Relaxed structures: I4/mmm BaO2(001) on I4/mmm Ba4As2O(001)

9 cells of BaO2(001) on 5 of Ba4As2O(001), with [010] along [2-10]; the film is strained by +1.0% and +1.0% in the plane and −0.1% along its normal. The learned potential PET-MAD placed the film on the substrate, for up to three pairs of terminations. DFT then relaxed up to 6 Å on each side of the interface, with the rest of the substrate held and the rest of the film rigid, and the same atoms of each slab alone.

The interface (30 As, 114 Ba and 123 O atoms), relaxed in r2SCAN+rVV10:
267
Lattice="5.1361 10.2722 0 -10.2722 5.1361 0 0 0 57.6" pbc="T T F"
Ba 0.001 0.014 6.618
Ba -5.135 5.15 6.618
Ba 0.001 5.15 6.618
Ba -5.135 10.286 6.618
Ba 0.001 10.286 6.618
As -2.571 2.566 7.351
As -7.707 7.702 7.351
As -2.571 7.702 7.351
As 2.565 7.702 7.351
As -2.571 12.838 7.351
O 0.003 0.004 9.182
O -5.133 5.14 9.182
O 0.003 5.14 9.182
O -5.133 10.276 9.182
O 0.003 10.276 9.182
Ba -5.139 2.574 9.598
Ba -0.003 2.574 9.598
Ba -7.707 5.139 9.594
Ba -2.571 5.139 9.594
Ba 2.565 5.139 9.594
Ba -5.139 7.71 9.598
Ba -0.003 7.71 9.598
Ba -2.571 10.275 9.594
Ba 2.565 10.275 9.594
Ba -5.139 12.846 9.598
As -2.568 2.568 12.088
As -7.704 7.704 12.088
As -2.568 7.704 12.088
As 2.568 7.704 12.088
As -2.568 12.84 12.088
Ba 0 0 12.767
Ba -5.136 5.136 12.767
Ba 0 5.136 12.767
Ba -5.136 10.272 12.767
Ba 0 10.272 12.767
Ba -2.568 2.568 15.348
Ba -7.704 7.704 15.348
Ba -2.568 7.704 15.348
Ba 2.568 7.704 15.348
Ba -2.568 12.84 15.348
As 0 0 16.027
As -5.136 5.136 16.027
As 0 5.136 16.027
As -5.136 10.272 16.027
As 0 10.272 16.027
Ba -5.136 2.568 18.368
O -2.568 2.568 18.368
Ba 0 2.568 18.368
Ba -7.704 5.136 18.368
Ba -2.568 5.136 18.368
Ba 2.568 5.136 18.368
O -7.704 7.704 18.368
Ba -5.136 7.704 18.368
O -2.568 7.704 18.368
Ba 0 7.704 18.368
O 2.568 7.704 18.368
Ba -2.568 10.272 18.368
Ba 2.568 10.272 18.368
Ba -5.136 12.84 18.368
O -2.568 12.84 18.368
As 0 0 20.709
As -5.136 5.136 20.709
As 0 5.136 20.709
As -5.136 10.272 20.709
As 0 10.272 20.709
Ba -2.568 2.568 21.388
Ba -7.704 7.704 21.388
Ba -2.568 7.704 21.388
Ba 2.568 7.704 21.388
Ba -2.568 12.84 21.388
Ba 0 0 23.969
Ba -5.136 5.136 23.969
Ba 0 5.136 23.969
Ba -5.136 10.272 23.969
Ba 0 10.272 23.969
As -2.568 2.568 24.648
As -7.704 7.704 24.648
As -2.568 7.704 24.648
As 2.568 7.704 24.648
As -2.568 12.84 24.648
Ba -2.543 5.05 26.851
Ba -5.074 12.795 26.934
Ba 2.493 5.125 27.004
Ba -5.179 7.715 26.955
Ba -0.092 12.821 27.011
Ba 0.084 7.76 27.064
Ba 2.617 10.309 27.091
Ba -7.67 5.176 27.166
O -5.065 5.159 27.169
O -0.052 5.192 27.344
O -5.175 10.263 27.289
Ba 0.022 2.546 27.383
O 0.014 10.284 27.446
O -5.109 15.346 27.403
Ba -2.578 10.174 27.535
As -2.648 2.595 29.329
As -7.644 7.736 29.368
As 2.595 7.702 29.357
As -2.518 12.884 29.38
As -2.562 7.818 29.608
Ba -4.789 5.157 29.941
Ba -5.632 10.258 29.971
Ba -4.993 14.961 30.049
Ba -0.268 5.348 30.052
Ba 0.318 10.526 30.121
O -2.587 6.324 30.721
O -6.212 10.035 32.444
O 2.011 10.003 32.435
O -4.855 13.633 32.418
O -1.227 3.184 32.538
O -4.839 4.835 32.473
O -8.209 6.43 32.547
O 0.386 6.369 32.452
O -1.133 11.53 32.477
Ba 2.926 7.456 33.014
Ba -7.352 3.87 33.124
Ba -3.773 2.312 33.226
Ba 1.341 3.855 33.254
Ba -2.233 5.741 33.288
Ba -5.602 7.4 33.3
Ba -3.715 10.774 33.331
Ba -0.499 0.646 33.433
Ba -0.51 8.976 33.388
O -3.067 8.314 33.812
O -4.823 4.813 33.946
O 0.432 6.445 33.931
O -6.383 9.998 33.907
O 2.046 9.992 33.927
O -4.8 13.426 33.886
O -1.196 3.221 34.036
O -8.186 6.41 34.045
O -1.147 11.579 33.968
O -0.491 0.547 35.906
O -3.835 2.272 35.886
O -7.301 3.916 35.882
O 1.326 3.951 35.888
O -2.179 5.678 35.891
O -5.608 7.393 35.889
O 2.972 7.399 35.875
O -0.433 9.054 35.898
O -3.85 10.864 35.891
Ba -3.031 8.243 36.534
Ba -4.741 4.813 36.634
Ba -8.138 6.511 36.642
Ba 0.429 6.504 36.625
Ba 2.109 9.942 36.627
Ba -6.426 9.983 36.625
Ba -1.276 11.674 36.635
Ba -4.738 13.385 36.61
Ba -1.296 3.138 36.65
O -0.441 0.539 37.369
O -3.865 2.251 37.369
O -7.289 3.963 37.369
O 1.271 3.963 37.369
O -2.153 5.675 37.369
O -5.577 7.387 37.369
O 2.983 7.387 37.369
O -0.441 9.099 37.369
O -3.865 10.811 37.369
O -1.297 3.107 39.28
O -4.721 4.819 39.28
O -8.145 6.531 39.28
O 0.415 6.531 39.28
O -3.009 8.243 39.28
O -6.433 9.955 39.28
O 2.127 9.955 39.28
O -1.297 11.667 39.28
O -4.721 13.38 39.28
Ba -0.441 0.54 40.025
Ba -3.865 2.252 40.025
Ba -7.289 3.964 40.025
Ba 1.271 3.964 40.025
Ba -2.153 5.676 40.025
Ba -5.577 7.388 40.025
Ba 2.983 7.388 40.025
Ba -0.441 9.1 40.025
Ba -3.865 10.812 40.025
O -1.297 3.107 40.77
O -4.721 4.819 40.77
O -8.145 6.531 40.77
O 0.415 6.531 40.77
O -3.009 8.243 40.77
O -6.433 9.955 40.77
O 2.127 9.955 40.77
O -1.297 11.667 40.77
O -4.721 13.379 40.77
O -0.441 0.539 42.681
O -3.865 2.251 42.681
O -7.289 3.963 42.681
O 1.271 3.963 42.681
O -2.153 5.675 42.681
O -5.577 7.387 42.681
O 2.983 7.387 42.681
O -0.441 9.099 42.681
O -3.865 10.811 42.681
Ba -1.297 3.108 43.426
Ba -4.721 4.82 43.426
Ba -8.145 6.532 43.426
Ba 0.415 6.532 43.426
Ba -3.009 8.244 43.426
Ba -6.433 9.957 43.426
Ba 2.127 9.957 43.426
Ba -1.297 11.668 43.426
Ba -4.721 13.38 43.426
O -0.441 0.539 44.172
O -3.865 2.251 44.172
O -7.289 3.963 44.172
O 1.271 3.963 44.172
O -2.153 5.675 44.172
O -5.577 7.387 44.172
O 2.983 7.387 44.172
O -0.441 9.099 44.172
O -3.865 10.811 44.172
O -1.297 3.107 46.083
O -4.721 4.819 46.083
O -8.145 6.531 46.083
O 0.415 6.531 46.083
O -3.009 8.243 46.083
O -6.433 9.955 46.083
O 2.127 9.955 46.083
O -1.297 11.667 46.083
O -4.721 13.38 46.083
Ba -0.447 0.536 46.818
Ba -3.871 2.248 46.818
Ba -7.295 3.96 46.818
Ba 1.265 3.96 46.818
Ba -2.159 5.672 46.818
Ba -5.583 7.384 46.818
Ba 2.977 7.384 46.818
Ba -0.447 9.096 46.818
Ba -3.871 10.808 46.818
O -1.302 3.109 47.562
O -4.726 4.821 47.562
O -8.15 6.533 47.562
O 0.41 6.533 47.562
O -3.014 8.245 47.562
O -6.438 9.957 47.562
O 2.122 9.957 47.562
O -1.302 11.669 47.562
O -4.726 13.381 47.562
O -0.447 0.536 49.448
O -3.871 2.248 49.448
O -7.295 3.96 49.448
O 1.266 3.96 49.448
O -2.159 5.672 49.448
O -5.583 7.384 49.448
O 2.978 7.384 49.448
O -0.447 9.096 49.448
O -3.871 10.808 49.448
Ba -1.303 3.098 50.184
Ba -4.727 4.81 50.184
Ba -8.151 6.522 50.184
Ba 0.409 6.522 50.184
Ba -3.015 8.234 50.184
Ba -6.439 9.946 50.184
Ba 2.121 9.946 50.184
Ba -1.303 11.658 50.184
Ba -4.727 13.37 50.184
O -0.446 0.532 50.943
O -3.87 2.244 50.943
O -7.294 3.956 50.943
O 1.266 3.956 50.943
O -2.158 5.668 50.943
O -5.582 7.38 50.943
O 2.978 7.38 50.943
O -0.446 9.092 50.943
O -3.87 10.804 50.943

The strained slab of I4/mmm BaO2(001) alone (54 Ba and 108 O atoms), relaxed in r2SCAN+rVV10:
162
Lattice="5.1361 10.2722 0 -10.2722 5.1361 0 0 0 32" pbc="T T F"
O -1.281 3.095 6.772
O -4.705 4.807 6.772
O -8.129 6.519 6.772
O 0.431 6.52 6.772
O -2.993 8.231 6.772
O -6.417 9.943 6.772
O 2.143 9.944 6.772
O -1.281 11.655 6.772
O -4.705 13.367 6.772
Ba -0.425 0.527 7.544
Ba -3.849 2.239 7.544
Ba -7.273 3.951 7.544
Ba 1.287 3.951 7.544
Ba -2.136 5.663 7.543
Ba -5.561 7.375 7.544
Ba 2.999 7.375 7.544
Ba -0.425 9.087 7.544
Ba -3.849 10.8 7.544
O -1.282 3.096 8.262
O -4.706 4.809 8.262
O -8.13 6.52 8.262
O 0.431 6.52 8.262
O -2.994 8.232 8.262
O -6.418 9.944 8.262
O 2.142 9.944 8.262
O -1.282 11.657 8.262
O -4.706 13.368 8.262
O -0.425 0.531 10.166
O -3.849 2.243 10.166
O -7.273 3.955 10.166
O 1.287 3.955 10.166
O -2.137 5.667 10.166
O -5.561 7.379 10.166
O 2.999 7.379 10.166
O -0.425 9.09 10.166
O -3.849 10.803 10.166
Ba -1.28 3.097 10.903
Ba -4.704 4.809 10.903
Ba -8.128 6.521 10.903
Ba 0.432 6.521 10.903
Ba -2.992 8.233 10.903
Ba -6.416 9.945 10.903
Ba 2.144 9.945 10.903
Ba -1.28 11.657 10.903
Ba -4.704 13.369 10.903
O -0.423 0.53 11.644
O -3.847 2.242 11.644
O -7.271 3.954 11.644
O 1.289 3.954 11.644
O -2.135 5.666 11.644
O -5.559 7.378 11.644
O 3.001 7.378 11.644
O -0.423 9.09 11.644
O -3.847 10.802 11.644
O -1.279 3.098 13.554
O -4.703 4.81 13.554
O -8.127 6.522 13.554
O 0.433 6.522 13.554
O -2.991 8.235 13.554
O -6.415 9.947 13.554
O 2.145 9.947 13.554
O -1.279 11.659 13.554
O -4.703 13.371 13.554
Ba -0.423 0.531 14.3
Ba -3.847 2.243 14.3
Ba -7.271 3.956 14.3
Ba 1.289 3.955 14.3
Ba -2.135 5.668 14.3
Ba -5.559 7.38 14.3
Ba 3.001 7.379 14.3
Ba -0.423 9.091 14.3
Ba -3.847 10.804 14.3
O -1.279 3.098 15.045
O -4.703 4.81 15.045
O -8.127 6.522 15.045
O 0.433 6.522 15.045
O -2.991 8.234 15.045
O -6.415 9.946 15.045
O 2.145 9.946 15.045
O -1.279 11.658 15.045
O -4.703 13.37 15.045
O -0.423 0.53 16.956
O -3.847 2.242 16.956
O -7.271 3.954 16.956
O 1.289 3.954 16.956
O -2.135 5.666 16.956
O -5.559 7.378 16.956
O 3.002 7.378 16.956
O -0.423 9.09 16.956
O -3.847 10.803 16.956
Ba -1.279 3.099 17.701
Ba -4.703 4.811 17.701
Ba -8.127 6.524 17.701
Ba 0.433 6.524 17.701
Ba -2.991 8.236 17.701
Ba -6.415 9.948 17.701
Ba 2.145 9.948 17.701
Ba -1.279 11.66 17.701
Ba -4.703 13.372 17.701
O -0.423 0.53 18.447
O -3.847 2.242 18.447
O -7.271 3.954 18.447
O 1.289 3.954 18.447
O -2.135 5.666 18.447
O -5.559 7.378 18.447
O 3.001 7.378 18.447
O -0.423 9.09 18.447
O -3.847 10.802 18.447
O -1.279 3.098 20.357
O -4.703 4.81 20.357
O -8.127 6.522 20.357
O 0.433 6.522 20.357
O -2.991 8.235 20.357
O -6.415 9.947 20.357
O 2.145 9.947 20.357
O -1.279 11.659 20.357
O -4.703 13.371 20.357
Ba -0.429 0.527 21.093
Ba -3.853 2.239 21.093
Ba -7.277 3.951 21.093
Ba 1.283 3.951 21.093
Ba -2.141 5.663 21.093
Ba -5.565 7.375 21.093
Ba 2.995 7.375 21.093
Ba -0.429 9.087 21.093
Ba -3.853 10.8 21.093
O -1.284 3.1 21.836
O -4.708 4.812 21.836
O -8.132 6.524 21.836
O 0.428 6.524 21.836
O -2.996 8.236 21.836
O -6.42 9.948 21.836
O 2.14 9.948 21.836
O -1.284 11.66 21.836
O -4.708 13.372 21.836
O -0.429 0.527 23.722
O -3.853 2.239 23.722
O -7.277 3.951 23.722
O 1.284 3.951 23.722
O -2.141 5.663 23.722
O -5.564 7.375 23.722
O 2.996 7.375 23.722
O -0.429 9.087 23.722
O -3.853 10.799 23.722
Ba -1.285 3.089 24.459
Ba -4.709 4.801 24.459
Ba -8.133 6.513 24.459
Ba 0.427 6.513 24.459
Ba -2.997 8.225 24.459
Ba -6.421 9.937 24.459
Ba 2.139 9.937 24.459
Ba -1.285 11.649 24.459
Ba -4.709 13.361 24.459
O -0.428 0.523 25.217
O -3.852 2.235 25.217
O -7.276 3.947 25.217
O 1.284 3.947 25.217
O -2.14 5.659 25.217
O -5.564 7.371 25.217
O 2.996 7.371 25.217
O -0.428 9.083 25.217
O -3.852 10.795 25.217
